Relaxed structures from a DFT study of CH2C(CH)O adsorbed on Cu(111)

They can include metastable forms and reference structures, such as a clean host or a free molecule. Learned potentials proposed many of the starting structures, and made any amorphous part.

A slab (C3Cu64H3O), relaxed in rev-vdW-DF2 with the first 32 atoms held:
71
Lattice="10.2041 0 0 -5.102 8.837 0 0 0 22.5" pbc="T T F"
Cu 1.276 0.736 6
Cu 3.826 0.736 6
Cu 6.378 0.736 6
Cu 8.929 0.736 6
Cu 0 2.946 6
Cu 2.551 2.946 6
Cu 5.102 2.946 6
Cu 7.653 2.946 6
Cu -1.276 5.155 6
Cu 1.275 5.155 6
Cu 3.826 5.155 6
Cu 6.378 5.155 6
Cu -2.551 7.364 6
Cu 0 7.364 6
Cu 2.551 7.364 6
Cu 5.102 7.364 6
Cu 0 0 8.083
Cu 2.551 0 8.083
Cu 5.102 0 8.083
Cu 7.653 0 8.083
Cu -1.276 2.209 8.083
Cu 1.275 2.209 8.083
Cu 3.826 2.209 8.083
Cu 6.378 2.209 8.083
Cu -2.551 4.418 8.083
Cu 0 4.418 8.083
Cu 2.551 4.418 8.083
Cu 5.102 4.418 8.083
Cu -3.827 6.628 8.083
Cu -1.276 6.628 8.083
Cu 1.276 6.628 8.083
Cu 3.826 6.628 8.083
Cu 1.242 3.685 10.135
Cu -2.571 5.922 10.142
Cu 2.523 5.89 10.125
Cu 5.069 5.918 10.139
Cu 1.257 8.084 10.077
Cu -0.044 1.486 10.186
Cu 2.553 1.472 10.198
Cu 5.075 1.496 10.163
Cu 7.643 1.507 10.152
Cu -1.319 3.699 10.168
Cu 3.814 3.683 10.167
Cu 6.351 3.698 10.17
Cu -0.029 5.92 10.153
Cu -3.849 8.133 10.152
Cu -1.291 8.14 10.186
Cu 3.798 8.147 10.169
Cu 6.41 0.609 12.028
Cu 1.228 0.767 12.222
Cu -0.039 2.978 12.211
Cu 2.487 2.983 12.218
Cu 5.012 3.044 12.248
Cu -1.303 5.218 12.197
Cu 1.232 5.167 12.201
Cu 3.786 5.189 12.201
Cu 6.344 5.256 12.174
Cu 2.553 7.304 12.161
Cu -2.6 7.41 12.203
Cu 5.074 7.403 12.213
Cu 7.639 3.064 12.259
Cu -0.023 7.368 12.25
Cu 3.779 0.789 12.435
Cu 8.864 0.75 12.413
C 5.203 0.383 13.739
O 6.266 2.547 13.767
C 6.354 1.23 13.994
C 7.688 0.722 14.284
H 0.119 8.28 14.325
H 2.637 8.531 14.657
H 8.351 1.423 14.809

A slab (C3Cu64H3O), relaxed in rev-vdW-DF2 with the first 32 atoms held:
71
Lattice="10.2041 0 0 -5.102 8.837 0 0 0 22.5" pbc="T T F"
Cu 1.276 0.736 6
Cu 3.826 0.736 6
Cu 6.378 0.736 6
Cu 8.929 0.736 6
Cu 0 2.946 6
Cu 2.551 2.946 6
Cu 5.102 2.946 6
Cu 7.653 2.946 6
Cu -1.276 5.155 6
Cu 1.275 5.155 6
Cu 3.826 5.155 6
Cu 6.378 5.155 6
Cu -2.551 7.364 6
Cu 0 7.364 6
Cu 2.551 7.364 6
Cu 5.102 7.364 6
Cu 0 0 8.083
Cu 2.551 0 8.083
Cu 5.102 0 8.083
Cu 7.653 0 8.083
Cu -1.276 2.209 8.083
Cu 1.275 2.209 8.083
Cu 3.826 2.209 8.083
Cu 6.378 2.209 8.083
Cu -2.551 4.418 8.083
Cu 0 4.418 8.083
Cu 2.551 4.418 8.083
Cu 5.102 4.418 8.083
Cu -3.827 6.628 8.083
Cu -1.276 6.628 8.083
Cu 1.276 6.628 8.083
Cu 3.826 6.628 8.083
Cu 5.076 1.483 10.145
Cu 7.637 1.488 10.148
Cu 6.36 3.7 10.139
Cu -0.035 5.913 10.115
Cu -3.861 8.111 10.14
Cu -1.313 8.113 10.136
Cu 1.252 8.116 10.143
Cu 3.809 8.119 10.138
Cu -0.027 1.514 10.18
Cu 2.519 1.501 10.165
Cu -1.28 3.697 10.161
Cu 1.261 3.695 10.155
Cu 3.799 3.701 10.171
Cu -2.57 5.895 10.161
Cu 2.524 5.901 10.172
Cu 5.045 5.891 10.189
Cu 1.239 0.717 12.206
Cu 3.81 0.723 12.195
Cu 6.362 0.752 12.216
Cu 8.905 0.76 12.21
Cu 2.563 2.867 12.224
Cu 5.13 2.936 12.173
Cu 7.629 2.952 12.189
Cu 6.352 5.163 12.206
Cu 1.159 5.283 12.159
Cu -2.596 7.376 12.209
Cu -0.045 7.426 12.192
Cu 2.529 7.423 12.189
Cu 5.063 7.373 12.212
Cu -0.007 2.946 12.327
Cu -1.31 5.193 12.252
Cu 3.778 5.18 12.326
C 0.378 4.27 13.747
O 2.806 4.059 13.799
H -0.459 4.532 14.414
C 1.65 4.37 14.459
C 1.721 4.769 15.765
H 2.684 4.831 16.271
H 0.819 5.03 16.316

A slab (C3Cu64H3O), relaxed in rev-vdW-DF2 with the first 32 atoms held:
71
Lattice="10.2041 0 0 -5.102 8.837 0 0 0 22.5" pbc="T T F"
Cu 1.276 0.736 6
Cu 3.826 0.736 6
Cu 6.378 0.736 6
Cu 8.929 0.736 6
Cu 0 2.946 6
Cu 2.551 2.946 6
Cu 5.102 2.946 6
Cu 7.653 2.946 6
Cu -1.276 5.155 6
Cu 1.275 5.155 6
Cu 3.826 5.155 6
Cu 6.378 5.155 6
Cu -2.551 7.364 6
Cu 0 7.364 6
Cu 2.551 7.364 6
Cu 5.102 7.364 6
Cu 0 0 8.083
Cu 2.551 0 8.083
Cu 5.102 0 8.083
Cu 7.653 0 8.083
Cu -1.276 2.209 8.083
Cu 1.275 2.209 8.083
Cu 3.826 2.209 8.083
Cu 6.378 2.209 8.083
Cu -2.551 4.418 8.083
Cu 0 4.418 8.083
Cu 2.551 4.418 8.083
Cu 5.102 4.418 8.083
Cu -3.827 6.628 8.083
Cu -1.276 6.628 8.083
Cu 1.276 6.628 8.083
Cu 3.826 6.628 8.083
Cu 2.514 1.489 10.149
Cu 5.075 1.498 10.138
Cu -1.309 3.685 10.147
Cu 1.247 3.69 10.141
Cu 6.349 3.688 10.143
Cu -2.581 5.904 10.14
Cu -0.032 5.905 10.142
Cu -3.846 8.119 10.117
Cu -1.302 8.128 10.134
Cu -0.039 1.473 10.168
Cu 7.649 1.465 10.177
Cu 3.798 3.734 10.187
Cu 2.526 5.9 10.172
Cu 5.063 5.918 10.18
Cu 1.26 8.107 10.159
Cu 3.794 8.107 10.16
Cu 1.282 0.767 12.222
Cu 3.793 0.765 12.205
Cu 6.309 0.768 12.206
Cu 7.618 2.942 12.213
Cu -0.051 2.954 12.2
Cu 2.507 2.961 12.203
Cu 5.065 2.975 12.214
Cu 1.176 5.127 12.179
Cu -1.324 5.156 12.216
Cu 6.367 5.154 12.189
Cu -2.548 7.373 12.191
Cu -0.077 7.38 12.194
Cu 2.404 7.375 12.219
Cu 5.189 7.423 12.187
Cu 8.874 0.719 12.346
Cu 3.789 5.175 12.332
O 3.21 6.492 13.828
C 4.597 8.483 13.804
H 0.121 0.26 14.467
C 4 7.365 14.515
C 4.203 7.165 15.853
H 3.742 6.318 16.361
H 4.824 7.849 16.427

A slab (C3Cu64H3O), relaxed in rev-vdW-DF2 with the first 32 atoms held:
71
Lattice="10.2041 0 0 -5.102 8.837 0 0 0 22.5" pbc="T T F"
Cu 1.276 0.736 6
Cu 3.826 0.736 6
Cu 6.378 0.736 6
Cu 8.929 0.736 6
Cu 0 2.946 6
Cu 2.551 2.946 6
Cu 5.102 2.946 6
Cu 7.653 2.946 6
Cu -1.276 5.155 6
Cu 1.275 5.155 6
Cu 3.826 5.155 6
Cu 6.378 5.155 6
Cu -2.551 7.364 6
Cu 0 7.364 6
Cu 2.551 7.364 6
Cu 5.102 7.364 6
Cu 0 0 8.083
Cu 2.551 0 8.083
Cu 5.102 0 8.083
Cu 7.653 0 8.083
Cu -1.276 2.209 8.083
Cu 1.275 2.209 8.083
Cu 3.826 2.209 8.083
Cu 6.378 2.209 8.083
Cu -2.551 4.418 8.083
Cu 0 4.418 8.083
Cu 2.551 4.418 8.083
Cu 5.102 4.418 8.083
Cu -3.827 6.628 8.083
Cu -1.276 6.628 8.083
Cu 1.276 6.628 8.083
Cu 3.826 6.628 8.083
Cu -0.018 1.502 10.135
Cu 6.342 3.686 10.143
Cu 5.064 5.909 10.139
Cu 1.282 8.127 10.077
Cu 3.816 8.127 10.125
Cu 2.553 1.473 10.197
Cu 5.061 1.469 10.185
Cu 7.615 1.486 10.154
Cu -1.311 3.713 10.169
Cu 1.243 3.716 10.186
Cu 3.788 3.688 10.152
Cu -2.576 5.909 10.171
Cu -0.034 5.885 10.152
Cu 2.498 5.894 10.168
Cu -3.832 8.113 10.167
Cu -1.308 8.115 10.163
Cu 0.13 7.403 12.027
Cu 1.213 0.776 12.218
Cu 8.898 0.771 12.201
Cu 7.587 2.942 12.197
Cu -0.046 2.968 12.211
Cu 2.501 2.976 12.221
Cu 5.04 2.97 12.203
Cu 6.277 5.138 12.175
Cu 3.782 5.163 12.213
Cu -2.677 7.396 12.25
Cu 2.607 7.396 12.16
Cu 5.055 7.386 12.201
Cu 6.364 0.759 12.251
Cu -1.382 5.114 12.262
Cu 3.757 0.758 12.431
Cu 1.235 5.208 12.414
C -0.273 8.575 13.734
O -1.611 6.568 13.769
C -0.428 7.155 13.994
H 5.648 0.197 14.321
C 0.683 6.259 14.283
H 1.598 6.735 14.652
H 0.415 5.334 14.81

A slab (C3Cu64H3O), relaxed in rev-vdW-DF2 with the first 32 atoms held:
71
Lattice="10.2041 0 0 -5.102 8.837 0 0 0 22.5" pbc="T T F"
Cu 1.276 0.736 6
Cu 3.826 0.736 6
Cu 6.378 0.736 6
Cu 8.929 0.736 6
Cu 0 2.946 6
Cu 2.551 2.946 6
Cu 5.102 2.946 6
Cu 7.653 2.946 6
Cu -1.276 5.155 6
Cu 1.275 5.155 6
Cu 3.826 5.155 6
Cu 6.378 5.155 6
Cu -2.551 7.364 6
Cu 0 7.364 6
Cu 2.551 7.364 6
Cu 5.102 7.364 6
Cu 0 0 8.083
Cu 2.551 0 8.083
Cu 5.102 0 8.083
Cu 7.653 0 8.083
Cu -1.276 2.209 8.083
Cu 1.275 2.209 8.083
Cu 3.826 2.209 8.083
Cu 6.378 2.209 8.083
Cu -2.551 4.418 8.083
Cu 0 4.418 8.083
Cu 2.551 4.418 8.083
Cu 5.102 4.418 8.083
Cu -3.827 6.628 8.083
Cu -1.276 6.628 8.083
Cu 1.276 6.628 8.083
Cu 3.826 6.628 8.083
Cu 5.072 1.49 10.141
Cu 7.634 1.49 10.143
Cu 3.795 3.696 10.146
Cu 6.356 3.698 10.14
Cu 2.53 5.909 10.137
Cu -3.854 8.103 10.125
Cu -1.316 8.118 10.134
Cu 1.253 8.111 10.14
Cu 3.816 8.122 10.134
Cu -0.02 1.504 10.152
Cu 2.518 1.513 10.162
Cu -1.274 3.703 10.203
Cu 1.239 3.699 10.193
Cu -2.56 5.888 10.177
Cu -0.028 5.901 10.162
Cu 5.055 5.889 10.166
Cu 1.25 0.688 12.173
Cu 8.882 0.725 12.194
Cu 3.791 0.755 12.205
Cu 6.344 0.775 12.21
Cu 5.092 2.958 12.193
Cu 7.595 2.958 12.193
Cu 6.317 5.168 12.209
Cu 1.292 5.364 12.196
Cu -2.596 7.383 12.205
Cu 5.065 7.361 12.202
Cu -0.049 7.471 12.169
Cu 2.543 7.456 12.187
Cu -0.061 2.82 12.29
Cu 2.575 2.908 12.279
Cu -1.337 5.195 12.306
Cu 3.75 5.173 12.287
C 2.15 4.197 13.675
O -0.033 5.162 13.935
C 0.708 4.06 14.068
C 0.109 2.833 14.412
H 2.808 4.537 14.489
H 0.75 2.006 14.72
H -0.895 2.87 14.842
